Relaxed surfaces of Fe2Se3O10 (P-1)

Miller indices refer to the conventional cell with roughly a = 7.3 Å, b = 7.6 Å, c = 8.6 Å, alpha = 72.5°, beta = 75.3°, gamma = 68.4°. A slab's termination, or an adsorbate's site, needn't be the most stable one. Unless it was free, the lattice is the bulk crystal's, which may come from another functional.

A (110) slab with H2O added as an adsorbate (8 Fe, 2 H, 41 O and 12 Se atoms), relaxed in r2SCAN+U with the first 19 atoms held:
63
Lattice="8.3996 0 0 0.4327 8.6042 0 0 0 25.0259" pbc="T T F"
O 5.083 1.27 5.898
O 6.23 3.805 6.172
O 7.72 5.968 6.338
Se 5.977 8.295 6.3
Se 7.779 4.282 6.644
O 7.57 8.597 6.854
Fe 4.832 2.792 7.044
O 2.834 2.268 7.138
O 1.989 8.52 7.144
O 1.881 5.793 7.188
Fe 0.419 7.239 7.332
O 4.218 4.606 7.677
O 5.119 7.993 7.736
Se 2.006 1.199 8.073
O 7.632 4.338 8.345
Se 2.887 5.259 8.38
O 5.493 2.047 8.622
O 0.64 1.895 8.666
O 8.71 7.107 9.201
O 2.125 4.154 9.326
O 2.887 0.741 9.397
O 3.376 6.461 9.39
Fe 4.766 7.905 9.612
Fe 0.21 3.544 9.769
O 6.202 6.627 9.982
Se 5.553 2.335 10.298
O 7.203 2.416 10.543
Se 7.762 6.847 10.579
O 5.253 0.697 10.808
O 8.147 5.186 10.94
O 1.138 3.097 11.594
O 4.023 7.634 11.701
O 2.101 5.884 11.952
Se 1.464 1.449 12.073
Se 3.743 6.001 12.228
O 3.061 1.668 12.579
Fe 0.71 4.737 12.73
Fe 4.513 0.421 12.894
O 5.932 1.839 13.124
O 6.367 7.535 13.1
O 7.209 4.128 13.222
O 0.571 1.344 13.499
O 8.655 6.417 13.804
O 3.775 6.33 13.902
Se 6.383 3.051 14.144
O 1.751 4.043 14.164
Se 7.278 7.08 14.4
O 5.019 3.741 14.749
O 4.239 0.362 14.794
O 6.474 5.993 15.345
Fe 0.445 1.101 15.404
O 7.301 2.534 15.413
O 7.702 8.346 15.354
Fe 4.475 5.561 15.451
O 2.211 8.354 15.654
Se 1.553 4.121 15.852
Se 3.363 0.058 16.212
O 1.601 2.455 16.218
O 3.089 4.597 16.378
O 4.29 7.092 16.621
H 7.347 0.322 17.37
O 8.116 0.895 17.496
H 7.764 1.756 17.75

A (110) slab with H2O added as an adsorbate (8 Fe, 2 H, 41 O and 12 Se atoms), relaxed in r2SCAN+U with the first 19 atoms held:
63
Lattice="8.3996 0 0 0.4327 8.6042 0 0 0 25.0259" pbc="T T F"
O 5.083 1.27 5.898
O 6.23 3.805 6.172
O 7.72 5.968 6.338
Se 5.977 8.295 6.3
Se 7.779 4.282 6.644
O 7.57 8.597 6.854
Fe 4.832 2.792 7.044
O 2.834 2.268 7.138
O 1.989 8.52 7.144
O 1.881 5.793 7.188
Fe 0.419 7.239 7.332
O 4.218 4.606 7.677
O 5.119 7.993 7.736
Se 2.006 1.199 8.073
O 7.632 4.338 8.345
Se 2.887 5.259 8.38
O 5.493 2.047 8.622
O 0.64 1.895 8.666
O 8.71 7.107 9.201
O 2.122 4.148 9.315
O 2.894 0.735 9.392
O 3.364 6.46 9.399
Fe 4.762 7.871 9.613
Fe 0.205 3.545 9.764
O 6.205 6.6 9.984
Se 5.546 2.312 10.3
O 7.197 2.413 10.535
Se 7.761 6.856 10.577
O 5.248 0.662 10.791
O 8.199 5.207 10.94
O 1.131 3.087 11.574
O 4.045 7.578 11.815
Se 1.502 1.427 11.945
O 2.218 5.737 12.091
Se 3.852 5.945 12.442
O 3.047 1.659 12.575
Fe 0.7 4.741 12.722
Fe 4.515 0.403 12.896
O 5.896 1.869 13.042
O 6.432 7.57 13.135
O 7.146 4.19 13.159
O 0.523 1.187 13.308
O 8.716 6.44 13.818
Se 6.324 3.089 14.064
O 3.842 6.278 14.09
O 1.474 3.865 14.263
Se 7.349 7.12 14.428
O 4.961 3.77 14.655
O 4.275 0.381 14.794
Fe 0.418 1.082 15.175
O 7.312 2.544 15.276
O 6.591 6.05 15.415
O 7.774 8.398 15.383
O 2.213 8.447 15.607
Fe 4.662 5.545 15.74
Se 1.109 4.01 15.894
Se 3.364 0.14 16.203
O 1.31 2.406 16.378
O 2.684 4.673 16.42
O 4.246 7.199 16.7
H 3.221 4.14 17.059
O 4.991 4.558 17.313
H 5.147 5.119 18.081

A (110) slab with H2O added as an adsorbate (8 Fe, 2 H, 41 O and 12 Se atoms), relaxed in r2SCAN+U with the first 19 atoms held:
63
Lattice="8.3996 0 0 0.4327 8.6042 0 0 0 25.0259" pbc="T T F"
O 5.083 1.27 5.898
O 6.23 3.805 6.172
O 7.72 5.968 6.338
Se 5.977 8.295 6.3
Se 7.779 4.282 6.644
O 7.57 8.597 6.854
Fe 4.832 2.792 7.044
O 2.834 2.268 7.138
O 1.989 8.52 7.144
O 1.881 5.793 7.188
Fe 0.419 7.239 7.332
O 4.218 4.606 7.677
O 5.119 7.993 7.736
Se 2.006 1.199 8.073
O 7.632 4.338 8.345
Se 2.887 5.259 8.38
O 5.493 2.047 8.622
O 0.64 1.895 8.666
O 8.71 7.107 9.201
O 2.123 4.152 9.32
O 2.895 0.737 9.391
O 3.37 6.459 9.396
Fe 4.768 7.883 9.61
Fe 0.204 3.55 9.769
O 6.204 6.61 9.983
Se 5.549 2.315 10.3
O 7.199 2.412 10.541
Se 7.762 6.85 10.581
O 5.254 0.668 10.796
O 8.166 5.196 10.946
O 1.138 3.099 11.573
O 4.032 7.592 11.77
Se 1.517 1.441 11.943
O 2.135 5.83 12.026
Se 3.777 5.955 12.324
O 3.073 1.668 12.547
Fe 0.691 4.737 12.749
Fe 4.515 0.396 12.898
O 5.907 1.839 13.09
O 6.407 7.563 13.128
O 7.153 4.154 13.19
O 0.559 1.196 13.319
O 8.664 6.408 13.848
O 3.807 6.242 13.996
Se 6.364 3.047 14.111
O 1.617 3.921 14.196
Se 7.299 7.104 14.441
O 4.194 0.318 14.785
O 5.006 3.7 14.758
Fe 0.438 1.082 15.186
O 7.345 2.51 15.323
O 6.483 6.048 15.395
O 7.743 8.384 15.382
Fe 4.492 5.475 15.6
O 2.154 8.346 15.648
Se 1.421 4.035 15.884
Se 3.308 0.056 16.205
O 1.467 2.357 16.248
O 2.961 4.508 16.395
O 4.202 7.096 16.672
O 5.338 4.783 17.511
H 4.547 4.361 17.875
H 5.426 5.622 17.982

A (110) slab with NH3 added as an adsorbate (8 Fe, 3 H, 1 N, 40 O and 12 Se atoms), relaxed in r2SCAN+U with the first 19 atoms held:
64
Lattice="8.3996 0 0 0.4327 8.6042 0 0 0 25.0259" pbc="T T F"
O 5.083 1.27 5.898
O 6.23 3.805 6.172
O 7.72 5.968 6.338
Se 5.977 8.295 6.3
Se 7.779 4.282 6.644
O 7.57 8.597 6.854
Fe 4.832 2.792 7.044
O 2.834 2.268 7.138
O 1.989 8.52 7.144
O 1.881 5.793 7.188
Fe 0.419 7.239 7.332
O 4.218 4.606 7.677
O 5.119 7.993 7.736
Se 2.006 1.199 8.073
O 7.632 4.338 8.345
Se 2.887 5.259 8.38
O 5.493 2.047 8.622
O 0.64 1.895 8.666
O 8.71 7.107 9.201
O 2.123 4.15 9.318
O 2.893 0.735 9.393
O 3.369 6.459 9.397
Fe 4.766 7.878 9.611
Fe 0.204 3.548 9.767
O 6.205 6.606 9.984
Se 5.548 2.312 10.3
O 7.198 2.409 10.539
Se 7.762 6.85 10.58
O 5.248 0.665 10.794
O 8.178 5.198 10.945
O 1.143 3.097 11.569
O 4.038 7.584 11.788
Se 1.5 1.441 11.958
O 2.162 5.805 12.04
Se 3.8 5.95 12.371
O 3.052 1.653 12.576
Fe 0.702 4.74 12.744
Fe 4.508 0.388 12.903
O 5.908 1.834 13.071
O 6.419 7.575 13.127
O 7.158 4.153 13.172
O 0.522 1.234 13.329
O 8.678 6.421 13.839
O 3.805 6.26 14.034
Se 6.334 3.061 14.078
O 1.592 3.907 14.208
Se 7.313 7.116 14.437
O 4.962 3.73 14.672
O 4.226 0.329 14.802
Fe 0.423 1.111 15.194
O 7.273 2.544 15.342
O 6.501 6.062 15.393
O 7.754 8.397 15.384
O 2.162 8.387 15.624
Fe 4.481 5.475 15.664
Se 1.393 4.065 15.89
Se 3.313 0.07 16.206
O 1.395 2.393 16.294
O 2.93 4.513 16.409
O 4.182 7.111 16.69
H 6.149 3.911 17.094
N 5.487 4.621 17.392
H 5.986 5.342 17.899
H 4.796 4.195 17.996

A (110) slab (8 Fe, 40 O and 12 Se atoms), relaxed in r2SCAN+U with the first 19 atoms held:
60
Lattice="8.3996 0 0 0.4327 8.6042 0 0 0 25.0259" pbc="T T F"
O 5.083 1.27 5.898
O 6.23 3.805 6.172
O 7.72 5.968 6.338
Se 5.977 8.295 6.3
Se 7.779 4.282 6.644
O 7.57 8.597 6.854
Fe 4.832 2.792 7.044
O 2.834 2.268 7.138
O 1.989 8.52 7.144
O 1.881 5.793 7.188
Fe 0.419 7.239 7.332
O 4.218 4.606 7.677
O 5.119 7.993 7.736
Se 2.006 1.199 8.073
O 7.632 4.338 8.345
Se 2.887 5.259 8.38
O 5.493 2.047 8.622
O 0.64 1.895 8.666
O 8.71 7.107 9.201
O 2.123 4.154 9.324
O 2.896 0.741 9.391
O 3.374 6.461 9.393
Fe 4.772 7.895 9.61
Fe 0.203 3.551 9.771
O 6.202 6.616 9.982
Se 5.551 2.317 10.301
O 7.2 2.415 10.545
Se 7.761 6.845 10.581
O 5.264 0.674 10.801
O 8.146 5.187 10.948
O 1.142 3.099 11.578
O 4.021 7.611 11.729
Se 1.53 1.442 11.943
O 2.088 5.867 11.978
Se 3.736 5.968 12.23
O 3.09 1.674 12.538
Fe 0.686 4.734 12.755
Fe 4.516 0.39 12.913
O 5.919 1.819 13.136
O 6.386 7.54 13.134
O 7.166 4.128 13.204
O 0.588 1.184 13.326
O 3.787 6.237 13.91
O 8.647 6.393 13.854
Se 6.402 3.023 14.148
O 1.66 3.951 14.183
Se 7.28 7.085 14.45
O 4.16 0.292 14.785
O 5.068 3.678 14.846
Fe 0.466 1.043 15.195
O 7.407 2.492 15.341
O 6.455 6.015 15.387
O 7.728 8.37 15.377
Fe 4.457 5.492 15.484
O 2.146 8.289 15.675
Se 1.513 4.001 15.884
O 1.567 2.314 16.185
Se 3.74 8.594 16.224
O 3.062 4.475 16.358
O 4.207 7.017 16.627
